Relaxed structures from a DFT study of La on Al's site in a stack of amorphous Al2O3 between Ru(0001) electrodes

They can include metastable forms and reference structures, such as a clean host or a free molecule. Learned potentials proposed many of the starting structures, and made any amorphous part.

A periodic cell (Al55LaO84Ru75), relaxed in r2SCAN:
215
Lattice="9.7515 0 0 0.3751 9.7442 0 0.039 -0.5959 27.3026" pbc="T T T"
Ru 3.331 0.399 0.001
Ru 5.936 1.029 0.031
Ru 1.417 2.355 0.008
Ru 2.13 4.988 0.018
Ru 0.323 6.833 0.002
Ru 5.508 8.196 0.02
Ru 4.793 -0.045 2.044
Ru 7.433 0.606 2.045
Ru 0.291 1.245 2.033
Ru 8.164 3.2 2.021
Ru 6.299 5.156 2.003
Ru 1.791 6.466 2.049
Ru 4.405 7.084 2.048
Ru 7.053 7.757 2.021
Ru 9.68 8.398 2.029
Ru 2.538 9.063 2.022
Ru 2.921 1.918 2.088
Ru 5.536 2.576 2.054
Ru 1.017 3.842 2.102
Ru 3.665 4.492 2.069
Ru 8.927 5.804 2.053
Ru 3.285 0.396 4.186
Ru 5.92 1.064 4.187
Ru 8.549 1.705 4.184
Ru 1.42 2.333 4.218
Ru 4.048 2.996 4.196
Ru 6.668 3.643 4.181
Ru 9.279 4.288 4.191
Ru 2.171 4.936 4.193
Ru 4.802 5.593 4.178
Ru 7.409 6.242 4.17
Ru 10.025 6.897 4.174
Ru 2.924 7.562 4.167
Ru 5.538 8.192 4.165
Ru 8.178 8.848 4.167
Ru 1.046 9.495 4.188
Ru 4.783 -0.035 6.281
Ru 7.403 0.638 6.307
Ru 5.558 2.564 6.333
Ru 1.019 3.861 6.347
Ru 3.661 4.516 6.321
Ru 6.283 5.146 6.309
Ru 8.902 5.805 6.303
Ru 1.776 6.469 6.269
Ru 4.416 7.104 6.324
Ru 7.022 7.74 6.309
Ru 9.675 8.412 6.307
Ru 2.528 9.068 6.342
Ru 0.275 1.269 6.355
Ru 2.908 1.902 6.369
Ru 8.163 3.216 6.368
Ru 7.373 6.243 8.338
Ru 0.327 6.867 8.344
Ru 8.156 8.852 8.3
Ru 3.263 0.378 8.416
Ru 5.86 1.004 8.373
Ru 8.536 1.648 8.431
Ru 1.426 2.336 8.428
Ru 4.023 3.043 8.367
Ru 6.644 3.656 8.432
Ru 9.33 4.354 8.415
Ru 2.177 4.971 8.4
Ru 4.788 5.619 8.376
Ru 2.858 7.499 8.362
Ru 5.528 8.209 8.398
Ru 1.074 9.482 8.38
O 4.706 -0.022 9.869
O 6.488 3.549 10.378
O 8.609 1.269 10.516
Al 2.701 4.088 10.704
La 8.717 7.69 10.926
O 1.541 2.605 11.067
Al 9.511 2.651 11.086
O 9.057 4.399 11.283
O 7.189 9.188 11.263
Al 7.261 4.652 11.442
Al 5.162 0.07 11.644
O 6.728 6.301 11.599
O 4.073 3.735 11.87
O 1.958 5.087 12.046
Al 7.752 0.786 12.055
O 3.713 0.926 12.274
O 6.156 1.42 12.47
Al 2.256 1.797 12.455
Al 0.302 5.184 12.563
O 9.053 2.053 12.784
Al 5.451 2.989 12.756
O 9.4 6.76 12.812
O 4.986 8.505 12.796
O 6.999 3.867 13.01
Al 5.757 6.905 12.954
O 1.525 0.382 13.232
O 8.914 9.304 13.246
Al 3.206 4.591 13.299
O 4.331 6.017 13.497
Al 3.262 -0.288 13.627
O 2.419 2.935 13.759
Al 9.684 0.704 14.012
O 9.635 4.382 14.072
O 7.018 7.111 14.239
Al 8.718 7.781 14.245
Al 8.223 3.28 14.252
O 4.83 3.372 14.403
O 2.412 5.228 14.832
O 3.259 8.216 14.972
O 3.736 0.769 15.122
O 8.544 1.686 15.112
Al 3.363 2.527 15.223
Al 3.664 6.444 15.209
O 0.305 7.018 15.216
Al 0.722 5.271 15.373
O 0.5 -0.107 15.56
O 7.366 4.045 15.678
Al 5.574 4.191 15.925
O 5.263 5.966 15.909
O 7.97 8.685 15.904
Al 6.625 7.303 15.977
Al 1.338 8.012 16.232
Al 3.932 9.261 16.341
Al 7.758 0.672 16.391
O 1.908 2.338 16.407
O 4.046 3.478 16.662
Al 0.881 1.026 16.847
O 9.822 4.768 16.845
O 2.63 6.813 16.806
O 6.261 1.354 16.865
O 5.362 8.378 16.875
Al 8.14 4.583 17.236
O 7.557 6.419 17.371
O 2.131 -0.218 17.512
O 9.084 1.172 17.746
Al 2.721 3.062 17.823
O 0.454 8.068 17.8
O 6.226 3.99 17.861
Al 5.664 2.262 18.16
Al 8.639 7.504 18.338
Al 3.039 6.236 18.378
Al 5.731 7.842 18.52
O 4.781 6.339 18.641
O 3.937 1.925 18.656
O 2.6 4.61 18.833
O 8.626 3.901 18.911
O 1.262 2.53 18.989
O 7.323 8.566 18.953
Al 1.589 8.783 19.027
Al 9.23 2.216 19.227
Al 5.653 4.961 19.224
O 6.649 1.644 19.618
O 2.586 7.42 19.577
O 4.994 8.864 19.725
O 9.108 6.714 19.888
Al 1.677 3.84 20.14
O 6.795 5.826 20.219
O 10.085 9.089 20.215
Al 6.189 -0.024 20.254
Al 3.455 1.451 20.273
O 5.042 3.794 20.312
Al 8.539 5.054 20.323
O 2.27 0.135 20.402
Al 3.634 8.213 20.796
O 9.443 1.767 21.045
Al 6.274 2.822 20.96
O 2.708 2.838 21.153
O 0.542 4.689 21.188
Al 8.944 8.02 21.163
O 4.838 0.963 21.293
O 7.781 3.749 21.259
Al 0.761 0.311 21.58
O 7.66 9.262 21.581
O 4.879 7.256 21.788
Al 6.319 6.202 21.891
O 7.985 6.747 22.331
O 2.599 8.117 22.289
Al 8.449 2.539 22.388
O 6.503 2.293 22.624
O 9.898 8.753 22.632
Al 2.666 2.685 22.89
O 1.677 1.224 23
Al 0.611 4.744 22.98
Al 5.066 0.909 23.066
O 5.967 5.011 23.132
Al 7.96 -0.209 23.38
Al 4.145 7.724 23.383
O 4.227 2.396 23.578
O 9.132 3.702 23.589
O 2.161 4.195 23.587
Al 1.484 7.728 23.642
O 3.816 -0.255 23.734
O 8.691 1.339 23.723
O 0.426 6.303 23.736
Al 5.663 3.416 23.889
O 6.306 0.166 23.983
Al 8.491 6.665 24.049
O 2.984 6.721 24.297
O 5.662 7.383 24.299
Al 2.305 0.366 24.45
O 8.281 8.264 24.709
Al 5.93 5.764 24.891
Al 8.565 2.632 25.022
Al 2.897 5.102 25.027
O 1.544 8.903 24.957
O 6.817 3.003 25.144
O 4.631 4.564 25.091
O 7.654 5.648 25.146
Al 6.522 8.681 25.207
O 2.804 1.354 25.795
Ru 1.103 8.858 27.197
Ru 8.604 1.098 27.292
Ru 4.039 2.358 27.296
Ru 6.706 3.016 27.252
Ru 9.384 3.672 27.293
Ru 4.806 4.951 27.272
Ru 7.512 5.663 27.268
Ru 2.976 6.953 27.281
Ru 8.247 8.278 27.252

A periodic cell (Al55LaO84Ru75), relaxed in r2SCAN:
215
Lattice="9.7515 0 0 0.3751 9.7442 0 0.039 -0.5959 27.3026" pbc="T T T"
Ru 5.944 1.037 0.025
Ru 1.423 2.364 0.004
Ru 2.138 4.993 0.013
Ru 5.515 8.209 0.012
Ru 4.802 -0.04 2.036
Ru 7.443 0.612 2.035
Ru 0.299 1.25 2.024
Ru 5.546 2.583 2.048
Ru 8.174 3.205 2.01
Ru 6.309 5.162 1.993
Ru 8.937 5.809 2.042
Ru 1.802 6.471 2.037
Ru 4.415 7.091 2.037
Ru 7.061 7.762 2.01
Ru 9.691 8.403 2.02
Ru 2.548 9.069 2.011
Ru 2.932 1.922 2.08
Ru 1.026 3.847 2.096
Ru 3.676 4.497 2.061
Ru 3.297 0.398 4.178
Ru 5.932 1.066 4.177
Ru 8.562 1.708 4.174
Ru 1.432 2.336 4.21
Ru 4.06 2.999 4.189
Ru 6.681 3.645 4.17
Ru 9.29 4.29 4.183
Ru 2.184 4.939 4.184
Ru 4.813 5.597 4.17
Ru 7.421 6.244 4.157
Ru 0.287 6.898 4.162
Ru 2.937 7.564 4.156
Ru 5.55 8.195 4.157
Ru 8.19 8.85 4.155
Ru 1.06 9.497 4.177
Ru 4.797 -0.034 6.273
Ru 7.417 0.638 6.293
Ru 0.288 1.269 6.348
Ru 5.572 2.564 6.322
Ru 1.035 3.859 6.342
Ru 3.673 4.514 6.314
Ru 6.299 5.146 6.293
Ru 8.918 5.802 6.292
Ru 1.79 6.467 6.261
Ru 4.432 7.104 6.315
Ru 7.037 7.738 6.296
Ru 9.693 8.411 6.288
Ru 2.544 9.068 6.334
Ru 2.923 1.901 6.362
Ru 8.178 3.213 6.361
Ru 7.377 6.228 8.319
Ru 0.357 6.86 8.327
Ru 8.174 8.862 8.278
Ru 3.287 0.372 8.412
Ru 5.875 0.999 8.365
Ru 8.554 1.641 8.43
Ru 1.439 2.331 8.421
Ru 4.039 3.039 8.361
Ru 6.661 3.655 8.421
Ru 9.343 4.347 8.412
Ru 2.192 4.967 8.396
Ru 4.806 5.617 8.366
Ru 2.879 7.495 8.351
Ru 5.551 8.206 8.395
Ru 1.091 9.479 8.37
O 4.737 -0.034 9.875
O 6.506 3.523 10.359
O 8.609 1.165 10.526
Al 2.754 3.999 10.689
La 8.676 7.629 10.808
O 1.551 2.546 11.077
Al 9.518 2.55 11.083
O 9.068 4.301 11.257
O 7.182 9.099 11.335
Al 7.276 4.592 11.458
Al 5.163 0.029 11.662
O 6.775 6.247 11.677
O 4.118 3.684 11.879
O 2.009 5.026 12.005
Al 7.762 0.703 12.085
O 3.713 0.886 12.287
O 6.169 1.367 12.479
Al 2.256 1.758 12.481
Al 0.349 5.08 12.498
O 9.479 6.676 12.685
O 9.06 1.973 12.797
Al 5.467 2.928 12.795
O 4.995 8.476 12.834
O 7.019 3.8 13.02
Al 5.8 6.898 13.004
O 1.527 0.351 13.264
Al 3.246 4.569 13.283
O 8.932 9.226 13.296
O 4.377 5.988 13.508
Al 3.64 9.429 13.65
O 2.439 2.92 13.761
O 9.639 4.344 14.036
Al 9.681 0.651 14.052
Al 8.822 7.605 14.053
Al 8.227 3.231 14.276
O 7.09 7.191 14.305
O 4.855 3.333 14.43
O 2.419 5.234 14.783
O 3.25 8.195 14.986
O 3.734 0.752 15.133
O 8.507 1.622 15.132
Al 3.364 2.513 15.238
Al 3.681 6.424 15.217
O 10.046 6.981 15.185
Al 0.744 5.223 15.336
O 0.505 -0.135 15.59
O 7.385 4.026 15.691
O 5.29 5.961 15.903
Al 5.584 4.173 15.96
Al 6.654 7.291 16.052
Al 1.334 7.974 16.221
O 1.898 2.316 16.409
O 7.981 8.64 16.413
Al 3.916 9.253 16.359
Al 7.743 0.688 16.504
O 3.997 3.518 16.649
O 9.865 4.709 16.809
O 2.622 6.779 16.796
Al 0.887 1.001 16.874
O 6.228 1.398 16.873
O 5.333 8.367 16.894
Al 8.183 4.596 17.227
O 7.56 6.35 17.383
O 2.151 -0.205 17.549
O 9.086 1.195 17.771
Al 2.691 3.085 17.82
O 0.499 8.05 17.797
O 6.174 3.991 17.857
Al 5.632 2.279 18.188
Al 8.562 7.67 18.151
Al 3.007 6.254 18.392
O 4.748 6.37 18.647
Al 5.669 7.887 18.563
O 3.909 1.956 18.669
O 2.586 4.628 18.838
O 8.614 3.927 18.899
O 1.253 2.557 18.997
O 7.25 8.583 19.031
Al 1.572 8.783 19.039
Al 9.232 2.256 19.236
Al 5.632 4.992 19.206
O 6.614 1.675 19.638
O 2.563 7.428 19.607
O 4.921 8.92 19.741
O 9.059 6.793 19.799
Al 1.671 3.87 20.146
O 6.765 5.859 20.202
O 10.048 9.165 20.181
Al 6.14 0.012 20.287
Al 3.428 1.458 20.28
O 5.024 3.843 20.321
Al 8.524 5.138 20.276
O 2.235 0.152 20.438
Al 3.604 8.233 20.824
O 9.427 1.825 21.049
Al 6.277 2.891 20.953
Al 8.903 8.066 21.084
O 2.693 2.859 21.157
O 7.782 3.818 21.247
O 0.538 4.75 21.168
O 4.803 0.98 21.316
O 7.267 -0.433 21.589
Al 0.719 0.362 21.571
O 4.88 7.296 21.808
Al 6.307 6.222 21.871
O 7.971 6.779 22.301
O 2.599 8.108 22.316
Al 8.431 2.596 22.38
O 6.495 2.344 22.611
O 9.889 8.787 22.599
Al 2.655 2.713 22.891
O 1.659 1.257 23.006
Al 0.604 4.785 22.957
Al 5.04 0.933 23.077
O 5.957 5.048 23.133
Al 7.949 -0.173 23.351
Al 4.131 7.745 23.407
O 4.214 2.427 23.588
O 9.13 3.744 23.581
O 2.154 4.234 23.575
Al 1.458 7.763 23.642
O 3.798 -0.231 23.749
O 8.677 1.379 23.708
O 0.414 6.335 23.73
Al 5.655 3.444 23.88
O 6.298 0.208 23.981
Al 8.476 6.697 24.015
O 2.969 6.758 24.347
O 5.642 7.415 24.341
Al 2.284 0.394 24.448
O 8.277 8.296 24.681
Al 5.933 5.784 24.883
Al 8.563 2.667 25.006
Al 2.887 5.121 25.023
O 1.514 8.939 24.958
O 6.814 3.038 25.135
O 4.627 4.592 25.09
O 7.657 5.685 25.135
Al 6.536 8.718 25.2
O 2.805 1.368 25.797
Ru 6.713 3.025 27.241
Ru 8.254 8.287 27.244
Ru 1.108 8.868 27.187
Ru 3.378 -0.188 27.294
Ru 8.611 1.106 27.28
Ru 4.048 2.366 27.288
Ru 9.392 3.677 27.283
Ru 4.812 4.956 27.266
Ru 7.522 5.672 27.256
Ru 0.37 6.243 27.293
Ru 2.982 6.963 27.264

A periodic cell (Al55LaO84Ru75), relaxed in r2SCAN:
215
Lattice="9.7515 0 0 0.3751 9.7442 0 0.039 -0.5959 27.3026" pbc="T T T"
Ru 5.92 1.029 0.032
Ru 1.4 2.356 0.005
Ru 2.116 4.987 0.014
Ru 5.496 8.199 0.014
Ru 7.421 0.601 2.044
Ru 0.275 1.242 2.028
Ru 8.147 3.198 2.02
Ru 6.289 5.157 2
Ru 1.775 6.464 2.04
Ru 4.392 7.079 2.038
Ru 7.041 7.755 2.015
Ru 9.663 8.394 2.026
Ru 2.522 9.059 2.013
Ru 5.156 9.694 2.041
Ru 2.909 1.916 2.08
Ru 5.525 2.577 2.054
Ru 1.005 3.841 2.1
Ru 3.655 4.491 2.062
Ru 8.914 5.804 2.053
Ru 3.267 0.396 4.168
Ru 5.916 1.058 4.187
Ru 8.532 1.696 4.181
Ru 1.414 2.334 4.202
Ru 4.034 2.993 4.185
Ru 6.654 3.649 4.181
Ru 9.27 4.29 4.186
Ru 2.155 4.935 4.19
Ru 4.795 5.588 4.174
Ru 7.396 6.244 4.184
Ru 10.007 6.9 4.182
Ru 2.907 7.548 4.158
Ru 5.535 8.17 4.153
Ru 8.161 8.838 4.173
Ru 1.024 9.478 4.181
Ru 4.759 -0.078 6.217
Ru 7.388 0.61 6.336
Ru 0.285 1.252 6.304
Ru 2.911 1.897 6.346
Ru 5.535 2.558 6.314
Ru 8.153 3.224 6.338
Ru 1.009 3.859 6.339
Ru 3.649 4.512 6.325
Ru 6.273 5.155 6.334
Ru 8.893 5.806 6.337
Ru 1.757 6.466 6.286
Ru 4.403 7.085 6.317
Ru 7.016 7.746 6.347
Ru 9.636 8.402 6.333
Ru 2.514 9.054 6.308
Ru 8.6 1.692 8.345
Ru 1.089 9.47 8.343
Ru 3.244 0.364 8.391
Ru 5.811 1.027 8.35
Ru 1.452 2.309 8.398
Ru 4.023 3.046 8.358
Ru 6.649 3.615 8.408
Ru 9.302 4.345 8.403
Ru 2.165 4.981 8.399
Ru 4.757 5.592 8.383
Ru 7.392 6.253 8.387
Ru 10.031 6.881 8.38
Ru 2.841 7.498 8.358
Ru 5.49 8.169 8.377
Ru 8.075 8.85 8.445
O 4.681 -0.104 9.87
O 6.73 3.262 10.435
Al 7.045 1.414 10.535
O 8.815 1.514 10.461
O 7.657 9.264 10.478
Al 2.917 3.919 10.695
O 1.754 2.497 10.982
O 9.149 4.328 11.224
La 9.756 8.798 11.198
Al 9.764 2.679 11.259
Al 7.352 4.534 11.463
Al 4.925 0.024 11.621
O 6.654 6.073 11.672
O 4.25 3.712 11.917
O 6.091 1.288 12.038
O 2.052 4.981 11.963
O 3.608 0.886 12.385
Al 0.379 5.246 12.39
O 9.499 6.832 12.475
Al 2.029 1.683 12.601
Al 5.525 2.813 12.796
O 5.043 8.435 12.763
O 0.116 1.984 12.87
O 7.166 3.562 12.977
Al 5.807 6.815 12.977
O 1.516 0.011 13.189
Al 3.259 4.545 13.267
O 8.922 9.168 13.404
O 4.38 5.958 13.547
Al 3.633 9.347 13.669
O 2.534 2.892 13.777
O 9.6 4.5 13.947
Al 8.8 7.532 13.96
Al 9.654 0.6 14.052
O 7.085 7.122 14.3
Al 8.274 3.319 14.362
O 5.008 3.18 14.469
O 2.425 5.215 14.765
O 8.492 1.653 15.048
O 3.3 8.138 15.004
O 3.729 0.69 15.142
O 10.039 6.976 15.133
Al 3.44 2.463 15.24
Al 3.693 6.376 15.242
Al 0.758 5.234 15.295
O 0.535 -0.109 15.604
O 7.413 4.082 15.722
O 5.302 5.93 15.933
Al 5.614 4.143 15.983
Al 6.665 7.275 16.053
Al 1.3 7.964 16.199
O 1.942 2.295 16.404
Al 3.915 9.208 16.381
Al 7.751 0.703 16.453
O 7.97 8.651 16.451
O 4.008 3.528 16.629
O 6.245 1.423 16.848
O 9.889 4.662 16.751
O 2.589 6.759 16.796
Al 0.92 1.006 16.899
O 5.344 8.344 16.914
Al 8.227 4.626 17.244
O 7.584 6.355 17.392
O 2.166 -0.214 17.576
O 9.083 1.222 17.734
Al 2.706 3.088 17.804
O 0.494 8.052 17.787
O 6.176 3.976 17.879
Al 8.551 7.707 18.145
Al 5.65 2.263 18.189
Al 2.993 6.248 18.394
Al 5.67 7.871 18.584
O 3.923 1.962 18.665
O 4.734 6.361 18.657
O 2.577 4.618 18.831
O 8.649 3.948 18.898
O 1.258 2.536 18.982
Al 1.568 8.773 19.037
O 7.242 8.581 19.058
Al 9.23 2.256 19.222
Al 5.621 4.983 19.215
O 6.62 1.673 19.64
O 2.55 7.418 19.613
O 4.913 8.916 19.749
O 9.061 6.804 19.8
Al 1.658 3.857 20.135
O 6.76 5.866 20.195
O 10.038 9.18 20.168
Al 6.131 0.012 20.296
Al 3.424 1.454 20.272
O 5.014 3.853 20.348
Al 8.524 5.151 20.281
O 2.234 0.146 20.446
Al 3.595 8.226 20.828
O 9.426 1.835 21.041
Al 6.265 2.887 20.958
O 2.683 2.852 21.149
Al 8.895 8.077 21.079
O 7.773 3.82 21.236
O 0.536 4.748 21.164
O 4.805 0.992 21.313
O 7.262 -0.425 21.598
Al 0.714 0.37 21.564
O 4.874 7.292 21.812
Al 6.299 6.217 21.869
O 7.963 6.778 22.298
O 2.593 8.098 22.32
Al 8.427 2.603 22.374
O 6.494 2.348 22.616
O 9.885 8.793 22.592
Al 2.65 2.715 22.884
O 1.651 1.262 23.005
Al 0.6 4.79 22.952
Al 5.034 0.934 23.078
O 5.956 5.049 23.139
Al 7.945 -0.166 23.354
Al 4.123 7.743 23.41
O 4.208 2.429 23.586
O 9.12 3.753 23.576
O 2.149 4.235 23.572
Al 1.448 7.766 23.642
O 3.79 -0.229 23.745
O 8.674 1.387 23.707
O 0.405 6.338 23.728
Al 5.65 3.445 23.883
O 6.291 0.213 23.987
Al 8.466 6.697 24.013
O 5.634 7.417 24.344
Al 2.274 0.395 24.445
O 2.96 6.761 24.357
O 8.27 8.298 24.68
Al 5.926 5.787 24.888
Al 8.557 2.679 25.003
Al 2.878 5.12 25.023
O 1.503 8.942 24.957
O 6.806 3.039 25.142
O 4.618 4.594 25.094
O 7.65 5.688 25.141
Al 6.528 8.721 25.202
O 2.789 1.366 25.799
Ru 6.694 3.018 27.249
Ru 8.232 8.276 27.246
Ru 1.087 8.861 27.192
Ru 3.359 -0.196 27.298
Ru 8.587 1.1 27.288
Ru 4.026 2.359 27.288
Ru 9.37 3.668 27.291
Ru 4.794 4.948 27.268
Ru 7.501 5.666 27.263
Ru 0.345 6.236 27.296
Ru 2.958 6.953 27.269

A periodic cell (Al55LaO84Ru75), relaxed in r2SCAN:
215
Lattice="9.7515 0 0 0.3751 9.7442 0 0.039 -0.5959 27.3026" pbc="T T T"
Ru 3.286 0.412 0.007
Ru 5.889 1.037 0.039
Ru 1.367 2.367 0.011
Ru 9.3 4.277 -0.002
Ru 2.087 5 0.019
Ru 0.275 6.843 0.003
Ru 5.463 8.214 0.02
Ru 4.747 -0.04 2.049
Ru 0.241 1.253 2.038
Ru 8.113 3.21 2.028
Ru 6.256 5.167 2.008
Ru 1.74 6.476 2.049
Ru 4.359 7.091 2.045
Ru 7.007 7.766 2.022
Ru 9.63 8.404 2.038
Ru 2.487 9.07 2.022
Ru 7.387 0.613 2.053
Ru 2.874 1.928 2.088
Ru 5.491 2.588 2.062
Ru 0.971 3.853 2.106
Ru 3.622 4.504 2.067
Ru 8.881 5.817 2.064
Ru 3.231 0.408 4.176
Ru 5.879 1.071 4.193
Ru 8.495 1.709 4.19
Ru 1.377 2.346 4.21
Ru 3.997 3.007 4.191
Ru 6.617 3.66 4.191
Ru 9.233 4.303 4.195
Ru 2.118 4.947 4.198
Ru 4.759 5.601 4.184
Ru 7.359 6.256 4.193
Ru 9.969 6.913 4.194
Ru 2.871 7.56 4.165
Ru 5.498 8.183 4.162
Ru 8.124 8.85 4.184
Ru 0.987 9.489 4.192
Ru 4.721 -0.061 6.223
Ru 7.345 0.627 6.349
Ru 0.244 1.262 6.311
Ru 5.494 2.566 6.322
Ru 8.114 3.233 6.35
Ru 0.967 3.873 6.345
Ru 3.609 4.526 6.332
Ru 6.232 5.168 6.343
Ru 1.715 6.479 6.296
Ru 4.362 7.097 6.325
Ru 2.475 9.067 6.322
Ru 2.87 1.909 6.357
Ru 8.852 5.818 6.351
Ru 6.975 7.758 6.359
Ru 9.59 8.416 6.355
Ru 3.184 0.386 8.413
Ru 5.783 1.048 8.37
Ru 8.559 1.695 8.362
Ru 1.41 2.319 8.398
Ru 3.978 3.059 8.369
Ru 6.61 3.632 8.406
Ru 9.264 4.355 8.415
Ru 2.124 4.99 8.403
Ru 4.715 5.609 8.393
Ru 7.344 6.278 8.401
Ru 9.987 6.898 8.393
Ru 2.793 7.509 8.368
Ru 5.448 8.172 8.388
Ru 1.05 9.485 8.358
Ru 8.006 8.859 8.472
O 4.62 -0.107 9.825
O 6.736 3.364 10.438
Al 7.014 1.542 10.549
O 8.792 1.528 10.491
O 7.403 9.344 10.64
Al 2.878 3.953 10.692
O 1.692 2.519 11.059
O 9.181 4.358 11.213
La 9.597 8.821 11.197
Al 9.708 2.678 11.374
Al 7.397 4.612 11.466
Al 5.189 -0.054 11.557
O 6.708 6.158 11.619
O 4.229 3.702 11.891
O 2.082 5.025 11.972
O 6.122 1.396 12.074
O 3.719 0.772 12.264
Al 0.409 5.28 12.388
Al 2.265 1.674 12.516
O 9.519 6.862 12.468
Al 5.564 2.906 12.789
O 5.177 8.431 12.768
O 9.539 2.132 13.018
O 7.17 3.687 12.986
Al 5.877 6.808 12.984
O 1.521 0.173 13.151
Al 3.292 4.551 13.265
O 8.961 9.168 13.437
O 4.435 5.95 13.522
Al 3.727 9.341 13.606
O 2.56 2.873 13.747
O 9.649 4.556 13.943
Al 8.854 7.527 13.989
Al 9.673 0.637 14.072
Al 8.393 3.231 14.267
O 7.15 7.089 14.311
O 5.005 3.222 14.447
O 2.494 5.191 14.784
O 3.372 8.135 14.929
O 3.767 0.696 15.095
O 0.356 6.976 15.134
O 8.526 1.61 15.157
Al 3.465 2.464 15.231
Al 3.754 6.379 15.22
Al 0.813 5.234 15.296
O 0.606 -0.128 15.585
O 7.487 4.018 15.684
O 5.351 5.909 15.92
Al 5.684 4.122 15.961
Al 6.71 7.244 16.056
Al 1.332 7.966 16.219
Al 3.945 9.202 16.33
O 1.971 2.297 16.397
Al 7.768 0.673 16.506
O 8.012 8.619 16.473
O 4.073 3.483 16.638
O 9.959 4.667 16.761
O 2.66 6.796 16.776
Al 0.948 1 16.879
O 6.249 1.37 16.883
O 5.373 8.335 16.882
Al 8.282 4.588 17.207
O 7.634 6.318 17.385
O 2.201 -0.223 17.555
O 9.136 1.181 17.774
Al 2.741 3.086 17.801
O 0.528 8.03 17.8
O 6.225 3.965 17.863
Al 5.653 2.266 18.185
Al 8.58 7.679 18.15
Al 3.037 6.261 18.379
O 4.778 6.369 18.642
Al 5.685 7.895 18.561
O 3.936 1.962 18.679
O 2.616 4.631 18.815
O 8.684 3.929 18.886
O 1.301 2.55 18.993
Al 1.598 8.777 19.036
O 7.265 8.566 19.059
Al 9.283 2.25 19.23
Al 5.668 4.988 19.186
O 6.617 1.67 19.648
O 2.588 7.42 19.608
O 4.932 8.921 19.741
O 9.085 6.792 19.808
Al 1.704 3.878 20.132
O 6.792 5.856 20.198
O 10.067 9.158 20.18
Al 6.145 0.012 20.297
Al 3.435 1.46 20.279
O 5.043 3.866 20.326
Al 8.551 5.135 20.263
O 2.249 0.149 20.439
Al 3.619 8.235 20.827
Al 6.289 2.899 20.947
O 9.449 1.821 21.047
Al 8.908 8.07 21.08
O 2.712 2.867 21.16
O 7.804 3.813 21.231
O 0.564 4.746 21.165
O 4.8 0.971 21.327
O 7.282 -0.422 21.596
Al 0.733 0.354 21.568
O 4.894 7.304 21.824
Al 6.314 6.217 21.861
O 7.964 6.791 22.313
O 2.605 8.115 22.32
Al 8.444 2.594 22.372
O 6.498 2.357 22.609
O 9.894 8.789 22.604
Al 2.656 2.716 22.891
O 1.662 1.259 23.007
Al 0.605 4.789 22.953
Al 5.031 0.934 23.083
O 5.96 5.056 23.14
Al 7.953 -0.169 23.352
Al 4.13 7.75 23.418
O 4.213 2.43 23.598
O 9.125 3.752 23.578
O 2.149 4.232 23.585
Al 1.454 7.766 23.641
O 8.675 1.386 23.714
O 0.409 6.337 23.732
O 3.794 -0.226 23.773
Al 5.656 3.446 23.876
O 6.297 0.212 23.978
Al 8.472 6.703 24.022
O 2.959 6.761 24.349
O 5.623 7.422 24.385
Al 2.27 0.396 24.454
O 8.272 8.303 24.692
Al 5.929 5.782 24.883
Al 8.553 2.682 25.004
Al 2.877 5.126 25.027
O 1.502 8.939 24.964
O 6.803 3.047 25.145
O 4.617 4.602 25.098
O 7.651 5.696 25.152
Al 6.532 8.736 25.207
O 2.762 1.379 25.809
Ru 1.06 8.87 27.199
Ru 8.555 1.111 27.297
Ru 3.994 2.371 27.295
Ru 6.667 3.027 27.254
Ru 4.766 4.957 27.274
Ru 7.471 5.677 27.272
Ru 2.926 6.963 27.279
Ru 8.203 8.288 27.257
